Relaxed crystal structures

Sb2TeSe2 (R-3m), no spin, relaxed in r2SCAN+rVV10:
{"group": "R-3m", "cell": {"a": 4.115, "c": 59.505}, "sites": [["Te", "6c", 0, 0, 0.3601], ["Sb", "6c", 0, 0, 0.0566], ["Se", "6c", 0, 0, 0.7539], ["Sb", "6c", 0, 0, 0.4516], ["Se", "6c", 0, 0, 0.1432]]}
